Relaxed structures: Pnma LaYO3(100) on Fd-3m CoCr2O4(110)

1 cell of LaYO3(100) on 1 of CoCr2O4(110), with [001] along [1-10]; the film is strained by +0.1% and −2.2% in the plane and +0.9% along its normal. The learned potential PET-MAD placed the film on the substrate, for up to three pairs of terminations. DFT then relaxed up to 6 Å on each side of the interface, with the rest of the substrate held and the rest of the film rigid, and the same atoms of each slab alone.

The interface (14 Co, 28 Cr, 12 La, 92 O and 12 Y atoms), relaxed in r2SCAN+rVV10:
158
Lattice="5.8707 0 0 0 8.3025 0 0 0 51.84" pbc="T T F"
O 2.947 0.71 6.659
O 2.936 5.435 7.044
Cr 2.939 7.324 7.085
Co 2.937 2.014 8.061
O 1.422 3.236 8.373
O 4.452 3.236 8.374
Cr 1.599 5.065 8.448
O 1.546 7.075 8.415
O 4.326 7.072 8.42
Cr 4.272 5.063 8.451
Co 0 8.095 8.671
Cr 0.003 3.056 9.637
O 0.002 5.113 9.56
O 2.934 5.313 9.821
O 2.935 0.911 9.938
Cr 2.935 7.27 9.904
O 0 1.134 9.953
Cr 1.482 1.072 11.294
Cr 4.389 1.073 11.294
O 1.306 3.016 11.275
O 4.564 3.016 11.275
Co 2.935 4.059 11.344
Co 0 6.178 11.269
O 1.574 7.364 11.309
O 4.295 7.364 11.309
O 2.935 0.947 12.629
O 0 1.129 12.629
Cr 0 3.113 12.757
Cr 2.935 7.265 12.757
O 0 5.098 12.885
O 2.935 5.28 12.885
Co 0 0 14.225
Co 2.935 2.076 14.225
O 1.339 3.204 14.225
O 4.532 3.204 14.225
Cr 1.468 5.189 14.225
Cr 4.403 5.189 14.225
O 1.596 7.174 14.225
O 4.275 7.174 14.225
O 0 5.098 15.564
O 2.935 5.28 15.564
Cr 0 3.113 15.692
Cr 2.935 7.265 15.692
O 2.935 0.947 15.821
O 0 1.129 15.821
Cr 1.468 1.038 17.16
Cr 4.403 1.038 17.16
O 1.339 3.023 17.16
O 4.532 3.023 17.16
Co 2.935 4.151 17.16
Co 0 6.227 17.16
O 1.596 7.356 17.16
O 4.275 7.356 17.16
O 2.935 0.947 18.499
O 0 1.129 18.499
Cr 0 3.113 18.628
Cr 2.935 7.265 18.628
O 0 5.098 18.756
O 2.935 5.28 18.756
Co 0 0 20.095
Co 2.935 2.076 20.095
O 1.339 3.204 20.095
O 4.532 3.204 20.095
Cr 1.468 5.189 20.095
Cr 4.403 5.189 20.095
O 1.596 7.174 20.095
O 4.275 7.174 20.095
O 0 5.098 21.435
O 2.935 5.28 21.435
Cr 0 3.113 21.563
Cr 2.935 7.265 21.563
O 2.935 0.947 21.692
O 0 1.129 21.692
Cr 1.46 1.047 23.027
Cr 4.411 1.046 23.028
O 1.327 3.019 23.046
Co 2.935 4.134 23.037
Co 5.868 6.215 23.033
O 1.584 7.358 22.996
O 4.281 7.357 22.999
O 4.551 3.02 23.051
O 2.934 0.932 24.311
O 0.001 1.129 24.412
Cr 2.93 7.253 24.409
Cr 0.004 3.118 24.581
O 2.914 5.288 24.631
O 5.86 5.109 24.655
Co 2.999 2.182 25.799
O 1.578 7.227 25.864
O 4.277 7.218 25.857
O 1.384 3.283 26
O 4.524 3.276 25.965
Cr 1.421 5.239 25.978
Cr 4.411 5.19 25.963
Co 0.007 0.075 26.078
O 2.887 5.381 27.236
Cr 2.963 7.456 27.183
O 2.796 1.053 27.343
O 5.831 5.329 27.522
O 0.045 0.559 28.021
La 1.054 2.904 28.392
Y 4.02 5.101 29.076
O 3.276 7.268 29.056
Y 4.038 1.062 29.152
O 4.843 3.091 29.456
La 0.873 7.144 29.46
O 2.144 4.609 30.119
O 2.232 1.685 30.289
O 5.174 5.739 30.883
O 5.171 0.396 30.961
O 1.82 7.213 31.723
La 3.917 3.062 31.812
Y 1.093 1.021 32.094
Y 1.092 5.096 32.075
La 4.092 7.22 32.43
O 0.279 3.07 32.524
O 2.889 1.573 33.298
O 2.894 4.565 33.292
O 5.826 0.412 33.977
O 5.828 5.721 33.977
O 3.233 7.218 34.789
La 1.173 3.067 34.85
Y 4.018 0.993 35.168
Y 4.02 5.141 35.166
O 4.804 3.067 35.546
La 0.994 7.218 35.485
O 2.213 1.571 36.361
O 2.208 4.566 36.355
O 5.146 0.415 37.041
O 5.145 5.719 37.04
La 3.93 3.067 37.914
O 1.869 7.218 37.853
Y 1.084 0.991 38.232
Y 1.083 5.143 38.23
La 4.108 7.218 38.548
O 0.298 3.067 38.609
O 2.889 1.573 39.425
O 2.894 4.565 39.419
O 5.826 0.412 40.103
O 5.828 5.721 40.103
La 1.167 3.067 40.938
O 3.272 7.219 40.986
Y 4.046 1.001 41.318
Y 4.048 5.132 41.316
O 4.814 3.067 41.73
La 0.961 7.218 41.65
O 2.153 1.51 42.41
O 2.154 4.62 42.409
O 5.266 0.397 43.138
O 5.267 5.739 43.134
O 1.725 7.216 44.085
La 4.087 3.066 44.188
Y 1.247 1.091 44.297
Y 1.246 5.041 44.293
La 3.971 7.218 44.545
O 0.402 3.066 44.754
O 3.253 1.124 45.181
O 3.253 5.005 45.176

The strained slab of Pnma LaYO3(100) alone (12 La, 36 O and 12 Y atoms), relaxed in r2SCAN+rVV10:
60
Lattice="5.8707 0 0 0 8.3025 0 0 0 30.24" pbc="T T F"
O 0.297 5.304 6.65
O 0.297 0.858 6.651
O 3.324 7.232 7.046
La 1.015 3.081 7.292
Y 4.161 0.898 7.513
Y 4.161 5.264 7.511
O 4.609 3.081 7.68
La 1.131 7.232 7.653
O 2.319 1.584 8.686
O 2.319 4.579 8.685
O 5.084 0.493 9.397
O 5.086 5.671 9.395
O 1.861 7.233 10.103
La 3.885 3.081 10.161
Y 1.097 0.995 10.506
Y 1.098 5.169 10.506
O 0.323 3.082 10.789
La 4.089 7.232 10.877
O 2.874 1.588 11.718
O 2.879 4.58 11.713
O 5.811 0.427 12.397
O 5.813 5.736 12.397
O 3.219 7.233 13.209
La 1.158 3.082 13.27
Y 4.003 1.008 13.588
Y 4.005 5.156 13.586
La 0.979 7.233 13.905
O 4.79 3.082 13.966
O 2.198 1.586 14.781
O 2.193 4.581 14.775
O 5.131 0.43 15.462
O 5.13 5.734 15.46
La 3.915 3.082 16.334
O 1.854 7.233 16.273
Y 1.068 5.158 16.65
Y 1.069 1.006 16.652
O 0.283 3.082 17.03
La 4.093 7.233 16.968
O 2.874 1.588 17.845
O 2.879 4.58 17.839
O 5.811 0.427 18.523
O 5.813 5.736 18.524
La 1.152 3.082 19.358
O 3.257 7.234 19.406
Y 4.031 1.016 19.738
Y 4.033 5.147 19.736
La 0.946 7.233 20.071
O 4.799 3.082 20.15
O 2.138 1.525 20.831
O 2.139 4.635 20.829
O 5.251 0.412 21.558
O 5.252 5.754 21.554
O 1.71 7.231 22.505
La 4.072 3.081 22.609
Y 1.232 1.106 22.717
Y 1.231 5.056 22.713
La 3.956 7.232 22.965
O 0.387 3.08 23.174
O 3.238 1.139 23.601
O 3.238 5.02 23.597
